Relaxed surfaces of Pb3MgLi5 (P3m1)

Miller indices refer to the conventional cell with roughly a = 4.8 Å, c = 8.9 Å. A slab's termination, or an adsorbate's site, needn't be the most stable one. Unless it was free, the lattice is the bulk crystal's, which may come from another functional.

A (0001) slab (10 Li, 2 Mg and 6 Pb atoms), relaxed in r2SCAN with the first 9 atoms held:
18
Lattice="4.8614 0 0 -2.4307 4.2101 0 0 0 31.9541" pbc="T T F"
Mg 0 0 11.175
Li 0 2.807 12.423
Li 2.431 1.403 13.445
Pb 0 0 14.17
Li 0 2.807 15.371
Li 2.431 1.403 16.583
Pb 0 0 17.25
Li 0 2.807 18.593
Pb 2.431 1.403 19.772
Li 2.431 1.403 7.32
Pb 0 0 8.054
Li 0 2.807 9.122
Pb 2.431 1.403 10.306
Mg 0 0 20.565
Li 0 2.807 21.821
Li 2.431 1.403 22.984
Pb 0 0 23.467
Li 0 2.807 24.54

A (0001) slab (10 Li, 2 Mg and 6 Pb atoms), relaxed in r2SCAN with the first 8 atoms held:
18
Lattice="4.8614 0 0 -2.4307 4.2101 0 0 0 31.8225" pbc="T T F"
Pb 0 0 12.16
Li 0 2.807 13.361
Li 2.431 1.403 14.572
Pb 0 0 15.24
Li 0 2.807 16.583
Pb 2.431 1.403 17.762
Mg 0 0 18.537
Li 0 2.807 19.785
Li 0 2.807 7.402
Pb 2.431 1.403 8.346
Mg 0 0 9.068
Li 0 2.807 10.347
Li 2.431 1.403 11.328
Li 2.431 1.403 20.75
Pb 0 0 21.492
Li 0 2.807 22.837
Li 2.431 1.403 23.706
Pb 0 0 24.46

A (01-13) slab (25 Li, 5 Mg and 15 Pb atoms), relaxed in r2SCAN with the first 9 atoms held:
45
Lattice="4.8614 0 0 -2.4307 15.728 0 0 0 24.808" pbc="T T F"
Pb 2.431 8.881 12.228
Li 0 3.6 12.28
Li 0 7.052 12.338
Li 2.431 12.341 12.275
Li 0 14.077 12.291
Li 2.431 1.751 12.416
Mg 0 10.47 12.441
Pb 2.431 15.636 12.545
Pb 2.431 5.124 12.58
Li -0.002 7.582 7.034
Pb 2.429 1.723 7.284
Li -0.001 0.094 7.406
Mg -0.002 3.409 7.392
Li 2.429 5.682 7.41
Li -0.003 10.605 7.494
Pb -0.002 14.116 7.509
Pb 2.428 8.92 7.573
Li 2.429 12.463 7.65
Pb -0.002 5.536 9.346
Li -0.002 8.887 9.687
Li 2.429 10.635 9.842
Li 2.43 3.722 9.86
Mg 2.429 7.106 9.935
Li 2.429 0.072 9.995
Pb -0.001 1.803 10.022
Pb -0.002 12.285 10.025
Li 2.429 14.122 9.951
Li 2.43 0.079 14.737
Li -0.001 5.152 14.691
Li 2.431 10.257 14.779
Pb -0.002 12.392 14.825
Li 0 1.674 14.856
Li 2.431 6.654 15.047
Pb 0.002 8.376 15.032
Pb 2.43 3.372 15.137
Mg 2.428 14.166 15.128
Li 0 3.464 17.046
Li -0.001 10.337 17.055
Pb 2.43 11.972 17.199
Li 2.43 8.367 17.333
Mg 2.43 1.528 17.429
Pb -0.001 6.586 17.402
Li 0 14.071 17.386
Pb 0 0.1 17.541
Li 2.43 5.165 17.567

A (01-12) slab (20 Li, 4 Mg and 12 Pb atoms), relaxed in r2SCAN with the first 14 atoms held:
36
Lattice="4.8614 0 0 0 12.5995 0 0 0 26.5863" pbc="T T F"
Li 2.431 1.717 11.142
Li 0 3.555 11.377
Pb 2.431 4.99 11.974
Li 0 6.927 12.121
Pb 2.431 8.742 12.377
Mg 0 10.256 12.903
Li 2.431 12.123 13.113
Li 0 1.221 13.474
Pb 2.431 2.699 14.033
Li 0 4.53 14.274
Li 2.431 6.369 14.508
Pb 0 7.803 15.106
Li 2.431 9.74 15.253
Pb 0 11.555 15.509
Li 0 8.19 7.433
Pb 2.431 9.676 8.075
Li 0 11.22 8.149
Li 2.431 0.451 8.61
Pb 0 2.214 8.766
Li 2.431 3.938 8.989
Pb 0 5.558 9.224
Mg 2.431 7.247 9.631
Li 0 9.209 10.064
Li 2.431 11.001 10.547
Pb 0 12.546 10.867
Mg 2.431 0.552 16.059
Li 0 2.329 16.088
Li 2.431 3.931 16.668
Li 2.431 7.299 17.188
Pb 0 5.57 17.472
Li 0 9.369 17.569
Pb 2.431 10.883 18.244
Li 0 12.575 18.323
Pb 2.431 1.512 18.852
Mg 0 3.023 18.925
Li 2.431 5.133 19.195

A (0001) slab (30 Li, 6 Mg and 18 Pb atoms), relaxed in r2SCAN with the first 24 atoms held:
54
Lattice="8.4201 0 0 4.2101 7.292 0 0 0 31.8225" pbc="T T F"
Pb 0 0 12.16
Pb 4.21 2.431 12.16
Pb 8.42 4.861 12.16
Li 2.807 0 13.361
Li 7.017 2.431 13.361
Li 2.807 4.861 13.361
Li 5.613 0 14.572
Li 1.403 2.431 14.572
Li 5.613 4.861 14.572
Pb 0 0 15.24
Pb 4.21 2.431 15.24
Pb 8.42 4.861 15.24
Li 2.807 0 16.583
Li 7.017 2.431 16.583
Li 2.807 4.861 16.583
Pb 5.613 0 17.762
Pb 1.403 2.431 17.762
Pb 5.613 4.861 17.762
Mg 0 0 18.537
Mg 4.21 2.431 18.537
Mg 8.42 4.861 18.537
Li 2.807 0 19.785
Li 7.017 2.431 19.785
Li 2.807 4.861 19.785
Li 2.814 0.001 7.395
Li 7.017 2.431 7.395
Li 11.224 4.868 7.395
Pb 1.406 2.433 8.34
Pb 5.614 4.864 8.34
Pb 5.616 0.004 8.369
Mg 0.006 0.003 9.079
Mg 4.209 2.437 9.079
Mg 8.419 4.86 9.076
Li 2.814 0 10.35
Li 7.015 2.428 10.35
Li 11.223 4.868 10.35
Li 5.614 0.001 11.344
Li 1.404 2.431 11.328
Li 5.613 4.862 11.328
Li 5.614 0.001 20.359
Li 1.402 2.429 20.866
Li 5.613 4.859 20.866
Pb 4.215 2.417 21.602
Pb 8.425 4.871 21.601
Pb 12.615 7.289 21.602
Li 9.821 7.288 22.643
Li 7.008 2.415 22.672
Li 11.218 4.871 22.672
Li 7.03 7.289 22.672
Li 1.402 2.428 23.932
Li 5.611 4.859 23.932
Pb 4.639 1.682 24.669
Pb 8.848 5.603 24.668
Pb 11.767 7.289 24.669
